Relaxed structures from a DFT study of vanadium on Mo's site in free-standing monolayer 2H-MoTe2

They can include metastable forms and reference structures, such as a clean host or a free molecule. Learned potentials proposed many of the starting structures, and made any amorphous part.

A slab (Mo35Te72V, charge +1, net moment 4 μB), relaxed in HSE06:
108
Lattice="21.0747 0 0 -10.5374 18.2512 0 0 0 20" pbc="T T F"
Te 3.512 2.017 8.226
Te 7.029 2.023 8.211
Te 10.532 2.033 8.203
Te 14.031 2.028 8.216
Te 17.535 2.045 8.212
Te -1.769 5.115 8.166
Te 1.752 5.088 8.177
Te 5.263 5.07 8.215
Te 8.776 5.072 8.214
Te 12.286 5.074 8.211
Te 15.798 5.086 8.216
Te -3.518 8.122 8.207
Te 0.001 8.108 8.226
Te 3.517 8.11 8.214
Te 7.026 8.111 8.201
Te 10.534 8.116 8.214
Te 14.043 8.114 8.204
Te -5.26 11.143 8.21
Te 5.272 11.15 8.212
Te -1.748 11.151 8.206
Te 1.759 11.152 8.204
Te 8.778 11.158 8.214
Te 12.3 11.152 8.21
Te -6.978 14.159 8.177
Te -3.498 14.187 8.219
Te 0.006 14.189 8.206
Te 3.516 14.197 8.226
Te 7.006 14.19 8.176
Te 10.547 14.199 8.223
Te -8.695 17.188 8.214
Te -5.213 17.216 8.177
Te -1.742 17.235 8.21
Te 1.744 17.238 8.206
Te 5.224 17.227 8.165
Te -0.029 2.036 8.288
Te 8.762 17.259 8.286
Mo 10.539 0.011 9.999
Mo 17.411 0.01 10
Mo 5.276 3.039 10.001
Mo 8.78 3.036 10
Mo 12.277 3.044 9.999
Mo 1.785 3.128 10.002
Mo 15.783 3.055 10
Mo 19.234 3.169 10.002
Mo -3.501 6.1 10
Mo -0.006 6.051 10
Mo 3.49 6.075 10
Mo 7.017 6.093 9.999
Mo 10.533 6.087 9.999
Mo 14.041 6.097 10
Mo -1.766 9.131 9.999
Mo 1.766 9.132 9.999
Mo 5.281 9.118 9.999
Mo 8.769 9.127 9.999
Mo 12.298 9.13 9.999
Mo 15.798 9.12 9.999
Mo -7.011 12.169 9.999
Mo -3.502 12.155 9.999
Mo 0.007 12.164 9.999
Mo 3.512 12.155 9.999
Mo 7.021 12.19 9.998
Mo 10.545 12.163 9.999
Mo -8.689 15.127 10
Mo 8.724 15.14 10
Mo -5.269 15.21 10
Mo -1.74 15.207 9.999
Mo 1.746 15.216 9.999
Mo 5.295 15.232 9.999
V -10.397 18.171 10.004
Mo -6.906 18.21 10.002
Mo -3.506 18.239 10
Mo 3.504 18.234 9.999
Te -0.03 2.038 11.719
Te 8.759 17.256 11.718
Te 3.513 2.017 11.777
Te 7.029 2.024 11.789
Te 10.532 2.033 11.795
Te 14.031 2.027 11.783
Te 17.534 2.044 11.789
Te -1.769 5.116 11.835
Te 1.752 5.09 11.824
Te 5.263 5.071 11.785
Te 8.776 5.072 11.784
Te 12.286 5.074 11.788
Te 15.798 5.087 11.784
Te -3.518 8.122 11.792
Te 0.001 8.109 11.773
Te 3.517 8.111 11.785
Te 7.026 8.111 11.797
Te 10.533 8.116 11.785
Te 14.043 8.114 11.795
Te -5.26 11.143 11.788
Te -1.747 11.151 11.792
Te 1.759 11.152 11.794
Te 5.272 11.15 11.785
Te 8.777 11.158 11.784
Te 12.3 11.152 11.789
Te -6.978 14.158 11.823
Te -3.497 14.187 11.78
Te 0.007 14.189 11.792
Te 3.516 14.197 11.771
Te 7.006 14.189 11.822
Te 10.546 14.2 11.777
Te -8.693 17.186 11.79
Te -5.211 17.215 11.825
Te -1.741 17.235 11.788
Te 1.745 17.238 11.792
Te 5.223 17.227 11.834

A slab (Mo35Te72V, charge +1), relaxed in HSE06:
108
Lattice="21.0747 0 0 -10.5374 18.2512 0 0 0 20" pbc="T T F"
Te 3.525 2.035 8.218
Te 7.033 2.027 8.216
Te 10.541 2.03 8.202
Te 14.053 2.023 8.211
Te 17.575 2.021 8.228
Te 0.008 2.059 8.241
Te -1.755 5.103 8.181
Te 1.764 5.102 8.191
Te 5.272 5.079 8.209
Te 8.784 5.068 8.212
Te 12.298 5.066 8.216
Te 15.812 5.069 8.21
Te -3.516 8.116 8.217
Te 0.001 8.119 8.218
Te 3.516 8.12 8.209
Te 7.027 8.108 8.207
Te 10.539 8.108 8.213
Te 14.051 8.105 8.201
Te 5.265 11.147 8.21
Te 8.773 11.143 8.209
Te 12.3 11.143 8.214
Te -5.272 11.151 8.212
Te -1.758 11.158 8.206
Te 1.751 11.158 8.209
Te -7.015 14.187 8.177
Te -3.522 14.202 8.227
Te -0.004 14.196 8.206
Te 3.51 14.194 8.221
Te 7.001 14.172 8.182
Te 10.538 14.175 8.221
Te -8.793 17.241 8.247
Te -5.259 17.233 8.183
Te -1.755 17.241 8.21
Te 1.751 17.24 8.216
Te 5.242 17.22 8.178
Te 8.764 17.215 8.248
V -0.008 0.013 10.001
Mo 10.534 0.014 10
Mo 8.794 3.038 10
Mo 12.295 3.029 10
Mo 15.805 3.043 10
Mo -1.759 3.128 10
Mo 1.793 3.112 10
Mo 5.28 3.055 10
Mo -3.499 6.076 10
Mo -0.003 6.077 10
Mo 3.511 6.094 10
Mo 7.026 6.086 10
Mo 10.539 6.081 10
Mo 14.061 6.087 10
Mo -1.759 9.137 10
Mo 1.762 9.133 10
Mo 5.275 9.122 9.999
Mo 8.776 9.121 9.999
Mo 12.306 9.115 10
Mo 15.791 9.121 10
Mo 10.534 12.143 10
Mo -7.023 12.186 10
Mo -3.515 12.159 10
Mo -0.006 12.172 9.999
Mo 3.511 12.159 9.999
Mo 7.018 12.17 10
Mo -8.734 15.149 10
Mo 8.73 15.128 10
Mo -5.308 15.228 10
Mo -1.749 15.218 10
Mo 1.746 15.21 9.999
Mo 5.285 15.219 10
Mo -6.961 18.242 10
Mo -3.522 18.238 10
Mo 3.528 18.241 10
Mo 6.945 18.211 10
Te 3.525 2.035 11.783
Te 7.033 2.027 11.784
Te 10.541 2.03 11.797
Te 14.053 2.023 11.788
Te 17.575 2.021 11.772
Te 0.008 2.059 11.76
Te -1.755 5.103 11.819
Te 1.764 5.102 11.809
Te 5.272 5.079 11.79
Te 8.784 5.068 11.788
Te 12.298 5.066 11.783
Te 15.812 5.069 11.789
Te -3.516 8.116 11.783
Te 0.001 8.12 11.782
Te 3.516 8.12 11.79
Te 7.027 8.108 11.792
Te 10.539 8.108 11.786
Te 14.051 8.105 11.798
Te 5.265 11.147 11.789
Te 8.773 11.143 11.79
Te 12.3 11.143 11.786
Te -5.272 11.151 11.787
Te -1.758 11.159 11.793
Te 1.751 11.158 11.79
Te -7.015 14.187 11.823
Te -3.522 14.201 11.772
Te -0.004 14.196 11.793
Te 3.51 14.194 11.778
Te 7.001 14.172 11.818
Te 10.539 14.174 11.779
Te -8.793 17.241 11.754
Te -5.259 17.233 11.817
Te -1.755 17.241 11.789
Te 1.751 17.24 11.783
Te 5.242 17.22 11.822
Te 8.764 17.215 11.754

A slab (Mo35Te72V, net moment 1 μB), relaxed in HSE06:
108
Lattice="21.0747 0 0 -10.5374 18.2512 0 0 0 20" pbc="T T F"
Te 0.014 2.035 8.25
Te 3.523 2.031 8.202
Te 7.03 2.028 8.213
Te 10.538 2.028 8.209
Te 14.053 2.024 8.212
Te 17.575 2.022 8.23
Te -1.754 5.095 8.184
Te 1.761 5.088 8.205
Te 5.269 5.073 8.218
Te 8.783 5.07 8.211
Te 12.297 5.067 8.217
Te 15.812 5.069 8.213
Te -3.514 8.114 8.218
Te 0.001 8.116 8.218
Te 3.514 8.12 8.206
Te 7.025 8.111 8.212
Te 10.538 8.109 8.212
Te 14.05 8.111 8.21
Te 5.262 11.148 8.206
Te 12.296 11.148 8.213
Te -5.269 11.154 8.212
Te -1.758 11.157 8.209
Te 1.752 11.156 8.212
Te 8.778 11.152 8.218
Te -7.029 14.195 8.212
Te -3.516 14.197 8.215
Te -0.004 14.195 8.209
Te 3.509 14.192 8.217
Te 7.012 14.182 8.204
Te 10.54 14.185 8.201
Te -8.796 17.247 8.216
Te -5.271 17.241 8.213
Te -1.756 17.237 8.211
Te 1.754 17.237 8.217
Te 5.249 17.223 8.183
Te 8.785 17.225 8.249
Mo 3.52 0.016 10
Mo 7.03 0 10
Mo 10.534 0.005 10
Mo 5.272 3.037 10
Mo 8.787 3.043 10
Mo 12.295 3.032 10
Mo 15.803 3.043 10
Mo -1.757 3.118 10.001
Mo 1.806 3.079 10
Mo -3.499 6.076 10
Mo -0.011 6.08 10
Mo 3.509 6.104 10
Mo 7.029 6.086 10
Mo 10.538 6.083 10
Mo 14.059 6.087 10
Mo -1.757 9.134 10
Mo 1.762 9.129 10
Mo 5.267 9.127 9.999
Mo 8.782 9.121 9.999
Mo 12.295 9.119 10
Mo 15.8 9.126 10
Mo -7.023 12.164 10
Mo -3.513 12.166 10
Mo -0.004 12.17 10
Mo 3.512 12.161 9.999
Mo 7.006 12.161 9.999
Mo 10.543 12.167 9.999
Mo 8.775 15.148 9.998
Mo -5.274 15.212 10
Mo -1.755 15.21 10
Mo 1.749 15.205 9.999
Mo 5.268 15.221 9.999
Mo 12.284 15.195 9.999
V -10.509 18.236 10
Mo 3.526 18.244 10
Mo 6.959 18.214 10
Te 8.784 17.222 11.749
Te 0.014 2.035 11.75
Te 3.522 2.031 11.797
Te 7.03 2.028 11.787
Te 10.538 2.028 11.79
Te 14.053 2.023 11.788
Te 17.575 2.021 11.771
Te -1.754 5.096 11.817
Te 1.761 5.088 11.794
Te 5.268 5.073 11.781
Te 8.783 5.07 11.788
Te 12.297 5.067 11.783
Te 15.811 5.069 11.788
Te -3.513 8.114 11.783
Te 0.001 8.116 11.782
Te 3.514 8.12 11.793
Te 7.025 8.112 11.787
Te 10.537 8.11 11.788
Te 14.05 8.111 11.791
Te 5.263 11.148 11.792
Te 12.296 11.149 11.786
Te -5.269 11.154 11.788
Te -1.758 11.157 11.79
Te 1.753 11.156 11.787
Te 8.778 11.152 11.781
Te -7.03 14.195 11.787
Te -3.516 14.198 11.784
Te -0.004 14.195 11.79
Te 3.51 14.192 11.781
Te 7.013 14.182 11.793
Te 10.539 14.186 11.796
Te -8.797 17.246 11.784
Te -5.271 17.241 11.787
Te -1.756 17.237 11.788
Te 1.754 17.237 11.782
Te 5.248 17.222 11.816

A slab (Mo35Te72V, net moment 3 μB), relaxed in HSE06:
108
Lattice="21.0747 0 0 -10.5374 18.2512 0 0 0 20" pbc="T T F"
Te 3.522 2.021 8.199
Te 7.029 2.025 8.216
Te 10.531 2.03 8.211
Te 14.037 2.023 8.215
Te 17.552 2.044 8.223
Te -1.764 5.113 8.169
Te 1.754 5.064 8.214
Te 5.264 5.07 8.22
Te 8.778 5.073 8.209
Te 12.289 5.072 8.215
Te 15.801 5.081 8.218
Te -3.515 8.121 8.213
Te 0.003 8.11 8.223
Te 3.513 8.113 8.206
Te 7.023 8.111 8.209
Te 10.534 8.117 8.218
Te 14.045 8.115 8.206
Te -5.261 11.149 8.216
Te 5.268 11.15 8.214
Te -1.75 11.153 8.206
Te 1.757 11.151 8.208
Te 8.777 11.162 8.215
Te 12.297 11.156 8.211
Te -6.985 14.169 8.179
Te -3.499 14.192 8.216
Te 0.003 14.19 8.21
Te 3.512 14.194 8.224
Te 7 14.189 8.179
Te 10.547 14.21 8.233
Te -8.709 17.208 8.193
Te -5.236 17.231 8.212
Te -1.744 17.232 8.202
Te 1.743 17.236 8.209
Te 5.22 17.222 8.164
Te -0.024 2.019 8.269
Te 8.767 17.262 8.297
Mo 3.569 0.011 10.001
Mo 10.532 0 9.999
Mo 1.803 3.047 10.002
Mo 5.264 3.032 10
Mo 8.781 3.049 10
Mo 12.285 3.04 10
Mo 15.785 3.05 10
Mo -1.809 3.161 10.001
Mo -3.5 6.095 10
Mo -0.022 6.069 10
Mo 3.504 6.098 10
Mo 7.028 6.087 10
Mo 10.532 6.085 10
Mo 14.043 6.098 10
Mo -1.758 9.136 10
Mo 1.767 9.129 10
Mo 5.269 9.12 9.999
Mo 8.77 9.133 10
Mo 12.3 9.132 10
Mo 15.798 9.122 10
Mo -7.019 12.173 10
Mo -3.498 12.162 9.999
Mo 0.002 12.162 9.999
Mo 3.51 12.158 9.999
Mo 7.017 12.187 9.999
Mo 10.544 12.163 10
Mo 8.712 15.144 10.001
Mo -8.687 15.156 10.001
Mo -5.267 15.193 10
Mo -1.744 15.212 9.999
Mo 1.748 15.212 9.999
Mo 5.283 15.225 10
V -10.36 18.194 10.004
Mo -3.481 18.24 10
Mo 3.501 18.233 10
Mo 6.865 18.248 10.001
Te -0.024 2.022 11.737
Te 8.764 17.26 11.708
Te 3.523 2.021 11.803
Te 7.029 2.025 11.783
Te 10.531 2.03 11.788
Te 14.037 2.023 11.785
Te 17.552 2.044 11.779
Te -1.764 5.114 11.832
Te 1.754 5.065 11.787
Te 5.264 5.07 11.78
Te 8.778 5.073 11.79
Te 12.289 5.072 11.785
Te 15.801 5.082 11.782
Te -3.515 8.122 11.787
Te 0.003 8.111 11.777
Te 3.513 8.113 11.794
Te 7.023 8.111 11.79
Te 10.534 8.117 11.782
Te 14.046 8.116 11.794
Te -5.261 11.149 11.783
Te 5.268 11.15 11.785
Te -1.749 11.153 11.793
Te 1.757 11.151 11.791
Te 8.777 11.162 11.784
Te 12.298 11.156 11.789
Te -6.985 14.168 11.821
Te -3.499 14.191 11.783
Te 0.003 14.19 11.789
Te 3.512 14.194 11.775
Te 7 14.188 11.82
Te 10.546 14.211 11.768
Te -8.707 17.206 11.81
Te -5.235 17.23 11.788
Te -1.743 17.232 11.796
Te 1.742 17.235 11.79
Te 5.219 17.222 11.836

A slab (Mo35Te72V, charge +2, net moment 1 μB), relaxed in HSE06:
108
Lattice="21.0747 0 0 -10.5374 18.2512 0 0 0 20" pbc="T T F"
Te 0.012 2.031 8.237
Te 3.528 2.037 8.18
Te 7.033 2.03 8.213
Te 10.54 2.028 8.198
Te 14.05 2.024 8.216
Te 17.564 2.028 8.22
Te -1.758 5.086 8.177
Te 1.763 5.078 8.208
Te 5.275 5.075 8.214
Te 8.786 5.072 8.205
Te 12.298 5.071 8.21
Te 15.809 5.071 8.201
Te -3.514 8.109 8.215
Te 0.003 8.109 8.215
Te 3.515 8.118 8.201
Te 7.027 8.113 8.198
Te 10.54 8.114 8.21
Te 14.047 8.11 8.2
Te 5.268 11.146 8.209
Te -5.273 11.153 8.215
Te -1.758 11.153 8.201
Te 1.752 11.154 8.204
Te 8.777 11.155 8.216
Te 12.296 11.155 8.201
Te -7.013 14.186 8.176
Te -3.514 14.199 8.215
Te -0.002 14.191 8.204
Te 3.51 14.194 8.225
Te 6.995 14.177 8.172
Te 10.537 14.197 8.22
Te -8.774 17.247 8.237
Te -5.26 17.239 8.207
Te -1.751 17.236 8.201
Te 1.75 17.24 8.209
Te 5.238 17.221 8.172
Te 8.751 17.221 8.263
V 0.017 0.01 10.002
Mo 3.55 0.043 9.999
Mo 10.531 0.009 9.998
Mo 5.258 3.035 9.997
Mo 8.798 3.044 9.997
Mo 12.285 3.038 9.998
Mo -1.757 3.107 10.001
Mo 1.812 3.053 9.999
Mo 15.805 3.055 10
Mo -3.503 6.066 9.998
Mo -0.017 6.066 9.998
Mo 3.517 6.1 9.997
Mo 7.036 6.096 9.997
Mo 10.539 6.084 9.997
Mo 14.062 6.086 9.997
Mo -1.754 9.131 9.997
Mo 1.765 9.131 9.998
Mo 5.274 9.116 9.998
Mo 8.774 9.12 9.998
Mo 12.302 9.134 9.997
Mo 15.792 9.117 9.997
Mo -7.036 12.185 9.997
Mo -3.507 12.166 9.997
Mo -0.006 12.164 9.998
Mo 3.511 12.152 9.999
Mo 7.014 12.189 10
Mo 10.547 12.159 9.999
Mo 8.713 15.13 10.001
Mo -8.725 15.176 10
Mo -5.294 15.203 9.997
Mo -1.748 15.214 9.997
Mo 1.742 15.216 9.999
Mo 5.29 15.222 10.001
Mo -3.498 18.245 9.997
Mo 3.524 18.231 10
Mo 6.921 18.234 10.001
Te 8.751 17.221 11.738
Te 0.014 2.032 11.764
Te 3.528 2.037 11.817
Te 7.033 2.03 11.781
Te 10.54 2.029 11.797
Te 14.048 2.024 11.782
Te 17.564 2.028 11.782
Te -1.758 5.089 11.821
Te 1.764 5.079 11.788
Te 5.276 5.075 11.781
Te 8.787 5.072 11.789
Te 12.298 5.071 11.785
Te 15.809 5.073 11.796
Te -3.514 8.11 11.78
Te 0.003 8.11 11.78
Te 3.515 8.117 11.794
Te 7.027 8.112 11.797
Te 10.541 8.114 11.785
Te 14.047 8.11 11.794
Te 5.268 11.145 11.788
Te -5.272 11.153 11.779
Te -1.759 11.152 11.793
Te 1.751 11.153 11.792
Te 8.777 11.154 11.782
Te 12.297 11.154 11.795
Te -7.011 14.184 11.82
Te -3.514 14.199 11.78
Te -0.003 14.191 11.792
Te 3.508 14.193 11.774
Te 6.995 14.176 11.828
Te 10.538 14.197 11.78
Te -8.772 17.247 11.764
Te -5.258 17.238 11.788
Te -1.751 17.236 11.793
Te 1.748 17.24 11.788
Te 5.236 17.221 11.828

A slab (Mo35Te72V, charge -1), relaxed in r2SCAN+rVV10:
108
Lattice="21.2375 0 0 -10.6187 18.3922 0 0 0 20" pbc="T T F"
Te 0.001 2.018 8.243
Te 3.539 2.043 8.207
Te 7.077 2.039 8.211
Te 10.618 2.042 8.208
Te 14.161 2.04 8.208
Te 17.7 2.044 8.205
Te -1.767 5.111 8.2
Te 1.767 5.11 8.201
Te 5.304 5.109 8.212
Te 8.847 5.108 8.209
Te 12.391 5.109 8.209
Te 15.933 5.11 8.211
Te -3.538 8.177 8.207
Te -0.001 8.174 8.21
Te 3.537 8.175 8.205
Te 7.077 8.175 8.206
Te 10.62 8.177 8.21
Te 14.161 8.176 8.208
Te -5.307 11.241 8.209
Te -1.77 11.24 8.204
Te 1.767 11.24 8.202
Te 5.307 11.24 8.203
Te 8.847 11.244 8.208
Te 12.392 11.244 8.211
Te -7.076 14.307 8.201
Te -3.541 14.305 8.21
Te -0.002 14.304 8.203
Te 3.539 14.305 8.205
Te 7.077 14.306 8.196
Te 10.62 14.307 8.206
Te -8.871 17.384 8.242
Te -5.309 17.368 8.203
Te -1.771 17.368 8.206
Te 1.768 17.369 8.203
Te 5.309 17.368 8.197
Te 8.872 17.384 8.239
V 0 -0.001 10.002
Mo 3.567 0.006 10.003
Mo 17.669 0.005 9.998
Mo 1.79 3.089 10.003
Mo 5.309 3.064 10.003
Mo 8.849 3.064 10.002
Mo 12.388 3.063 10
Mo 15.929 3.064 10
Mo 19.449 3.088 10.001
Mo -3.531 6.138 10.001
Mo 0 6.128 10.001
Mo 3.531 6.138 10.001
Mo 7.078 6.134 10.001
Mo 10.619 6.131 10.002
Mo 14.16 6.134 10.002
Mo -5.307 9.197 10.002
Mo -1.771 9.201 10.001
Mo 1.771 9.201 9.999
Mo 5.307 9.197 9.999
Mo 8.846 9.197 10
Mo 12.392 9.197 10.002
Mo -7.071 12.266 10.002
Mo -3.535 12.259 10.001
Mo -0.001 12.261 9.998
Mo 3.535 12.259 9.996
Mo 7.07 12.265 9.997
Mo 10.618 12.262 10
Mo -5.311 15.327 10.003
Mo -1.767 15.326 10
Mo 1.766 15.325 9.996
Mo 5.31 15.327 9.996
Mo 8.838 15.3 9.998
Mo 12.4 15.3 10.002
Mo -3.537 18.383 10.002
Mo -0.001 18.389 9.999
Mo 3.537 18.383 9.997
Te -0.001 2.017 11.76
Te 3.538 2.043 11.798
Te 7.078 2.039 11.793
Te 10.619 2.04 11.793
Te 14.161 2.038 11.79
Te 17.699 2.042 11.795
Te -1.767 5.111 11.802
Te 1.767 5.111 11.803
Te 5.304 5.11 11.792
Te 8.847 5.109 11.794
Te 12.391 5.108 11.793
Te 15.934 5.109 11.791
Te -3.537 8.177 11.796
Te 0.001 8.175 11.79
Te 3.537 8.178 11.794
Te 7.076 8.177 11.794
Te 10.618 8.177 11.793
Te 14.161 8.176 11.796
Te -5.306 11.241 11.796
Te -1.767 11.241 11.795
Te 1.769 11.241 11.793
Te 5.306 11.242 11.791
Te 8.845 11.245 11.79
Te 12.39 11.244 11.792
Te -7.076 14.307 11.804
Te -3.539 14.305 11.792
Te 0.001 14.304 11.792
Te 3.54 14.305 11.787
Te 7.075 14.307 11.797
Te 10.617 14.307 11.794
Te -8.873 17.384 11.762
Te -5.309 17.367 11.802
Te -1.768 17.368 11.795
Te 1.77 17.367 11.792
Te 5.308 17.366 11.797
Te 8.87 17.383 11.759

A slab (Mo35Te72V, charge -1, net moment 2 μB), relaxed in r2SCAN+rVV10:
108
Lattice="21.2375 0 0 -10.6187 18.3922 0 0 0 20" pbc="T T F"
Te -1.773 5.169 8.146
Te 3.536 2.03 8.201
Te 7.08 2.038 8.207
Te 10.618 2.042 8.206
Te 14.163 2.039 8.212
Te 17.708 2.033 8.232
Te 1.761 5.112 8.2
Te 5.298 5.103 8.217
Te 8.846 5.107 8.208
Te 12.392 5.107 8.212
Te 15.937 5.118 8.208
Te -3.54 8.189 8.209
Te 0.006 8.181 8.216
Te 3.54 8.177 8.201
Te 7.077 8.172 8.208
Te 10.617 8.173 8.207
Te 14.16 8.177 8.206
Te -5.3 11.241 8.202
Te -1.764 11.245 8.202
Te 1.772 11.242 8.205
Te 5.308 11.235 8.202
Te 8.849 11.242 8.214
Te 12.395 11.237 8.21
Te -7.066 14.293 8.206
Te -3.532 14.303 8.207
Te 0.003 14.302 8.203
Te 3.541 14.3 8.213
Te 7.081 14.304 8.209
Te 10.634 14.298 8.195
Te -8.815 17.345 8.175
Te 5.275 17.348 8.163
Te -5.296 17.366 8.207
Te -1.763 17.365 8.203
Te 1.767 17.367 8.21
Te -0.029 2.023 8.286
Te 8.857 17.383 8.266
Mo 10.617 -0.001 10.001
Mo 5.307 3.047 10
Mo 1.813 3.097 10
Mo 8.849 3.063 10
Mo 12.387 3.058 10.001
Mo 15.923 3.08 10
Mo -1.816 3.235 10
Mo -3.521 6.145 10
Mo -0.022 6.125 10
Mo 3.522 6.147 10
Mo 7.077 6.129 10.001
Mo 10.617 6.129 10.001
Mo 14.166 6.136 10
Mo -5.311 9.205 10
Mo -1.769 9.211 10
Mo 1.782 9.204 10
Mo 5.305 9.196 10.001
Mo 8.848 9.193 10.001
Mo 12.389 9.191 10.001
Mo -7.061 12.25 10.001
Mo -3.53 12.259 10
Mo 0.003 12.263 10.001
Mo 3.542 12.253 10.001
Mo 7.064 12.256 10.001
Mo 10.627 12.264 10.001
Mo -5.298 15.321 10
Mo -1.761 15.324 10
Mo 1.765 15.321 10.001
Mo 5.305 15.345 10.001
Mo 8.867 15.274 10
Mo 12.402 15.294 10
V -10.476 18.287 10.001
Mo 6.969 18.344 10
Mo -7.056 18.382 10
Mo -3.522 18.385 10
Mo 3.549 18.373 10.001
Te -0.028 2.023 11.714
Te 8.856 17.383 11.735
Te 3.536 2.031 11.799
Te 7.08 2.038 11.794
Te 10.618 2.042 11.795
Te 14.163 2.039 11.789
Te 17.709 2.033 11.768
Te 1.761 5.112 11.8
Te 5.298 5.103 11.784
Te 8.846 5.106 11.793
Te 12.392 5.107 11.789
Te 15.938 5.118 11.793
Te -3.54 8.189 11.792
Te 0.005 8.18 11.784
Te 3.539 8.176 11.8
Te 7.076 8.172 11.793
Te 10.617 8.172 11.794
Te 14.16 8.177 11.795
Te -5.299 11.241 11.799
Te -1.764 11.245 11.799
Te 1.772 11.242 11.797
Te 5.308 11.235 11.8
Te 8.849 11.242 11.788
Te 12.395 11.237 11.791
Te -7.067 14.294 11.795
Te -3.532 14.303 11.794
Te 0.003 14.302 11.798
Te 3.541 14.3 11.789
Te 7.082 14.304 11.793
Te 10.634 14.299 11.805
Te -8.815 17.345 11.826
Te 5.275 17.348 11.838
Te -5.296 17.366 11.794
Te -1.763 17.365 11.798
Te 1.767 17.367 11.791
Te -1.773 5.169 11.854

A slab (Mo35Te72V, charge -1), relaxed in HSE06:
108
Lattice="21.0747 0 0 -10.5374 18.2512 0 0 0 20" pbc="T T F"
Te 3.514 2.029 8.209
Te 7.024 2.023 8.214
Te 10.538 2.025 8.213
Te 14.051 2.023 8.217
Te 17.56 2.029 8.212
Te -1.754 5.069 8.206
Te 1.753 5.07 8.205
Te 5.264 5.071 8.215
Te 8.78 5.069 8.212
Te 12.296 5.069 8.214
Te 15.811 5.07 8.217
Te -3.51 8.113 8.211
Te 0 8.11 8.216
Te 3.51 8.114 8.211
Te 7.022 8.114 8.212
Te 10.537 8.114 8.213
Te 14.052 8.113 8.211
Te -5.265 11.155 8.211
Te -1.754 11.155 8.211
Te 1.756 11.155 8.213
Te 5.266 11.156 8.214
Te 8.778 11.158 8.216
Te 12.297 11.158 8.215
Te -7.023 14.197 8.204
Te -3.513 14.196 8.216
Te 0.001 14.194 8.213
Te 3.514 14.196 8.219
Te 7.023 14.198 8.208
Te 10.537 14.195 8.213
Te -5.27 17.235 8.206
Te -1.755 17.234 8.212
Te 1.757 17.234 8.214
Te 5.27 17.235 8.21
Te 0 1.999 8.253
Te -8.807 17.252 8.251
Te 8.805 17.252 8.253
V 0 -0.001 10.002
Mo 3.542 0.01 9.999
Mo 17.533 0.01 10.003
Mo 5.27 3.042 9.998
Mo 8.782 3.04 9.998
Mo 12.292 3.04 9.999
Mo 15.805 3.042 10.001
Mo 1.78 3.064 9.999
Mo 19.295 3.064 10.001
Mo -3.504 6.091 9.999
Mo 0 6.08 9.999
Mo 3.504 6.091 9.998
Mo 7.024 6.087 9.997
Mo 10.537 6.084 9.998
Mo 14.051 6.087 9.998
Mo -5.266 9.127 9.998
Mo -1.757 9.13 9.999
Mo 1.757 9.13 9.999
Mo 5.266 9.127 9.999
Mo 8.778 9.126 9.998
Mo 12.297 9.126 9.998
Mo -7.016 12.171 9.998
Mo -3.509 12.165 9.998
Mo 0 12.167 10
Mo 3.509 12.165 10.002
Mo 7.016 12.171 10.001
Mo 10.537 12.166 9.999
Mo -5.271 15.21 9.998
Mo -1.753 15.208 10
Mo 1.753 15.208 10.002
Mo 5.271 15.21 10.003
Mo 8.773 15.18 10.002
Mo 12.303 15.18 10
Mo -3.51 18.242 9.998
Mo 0 18.248 10
Mo 3.51 18.242 10.002
Te 0.001 2.001 11.749
Te 3.515 2.029 11.788
Te 7.024 2.024 11.781
Te 10.537 2.026 11.785
Te 14.05 2.025 11.785
Te 17.561 2.03 11.791
Te -1.753 5.071 11.793
Te 1.754 5.071 11.792
Te 5.265 5.071 11.78
Te 8.78 5.069 11.782
Te 12.295 5.07 11.783
Te 15.81 5.072 11.782
Te -3.51 8.114 11.786
Te 0 8.11 11.781
Te 3.51 8.113 11.786
Te 7.023 8.112 11.785
Te 10.538 8.114 11.782
Te 14.052 8.114 11.784
Te -5.266 11.154 11.784
Te -1.755 11.154 11.787
Te 1.755 11.154 11.788
Te 5.266 11.154 11.787
Te 8.779 11.156 11.783
Te 12.297 11.157 11.781
Te -7.022 14.197 11.793
Te -3.514 14.196 11.782
Te -0.001 14.194 11.788
Te 3.513 14.196 11.786
Te 7.024 14.196 11.795
Te 10.538 14.194 11.788
Te -5.269 17.235 11.791
Te -1.756 17.235 11.787
Te 1.755 17.235 11.789
Te 5.269 17.235 11.796
Te -8.804 17.251 11.751
Te 8.805 17.251 11.753
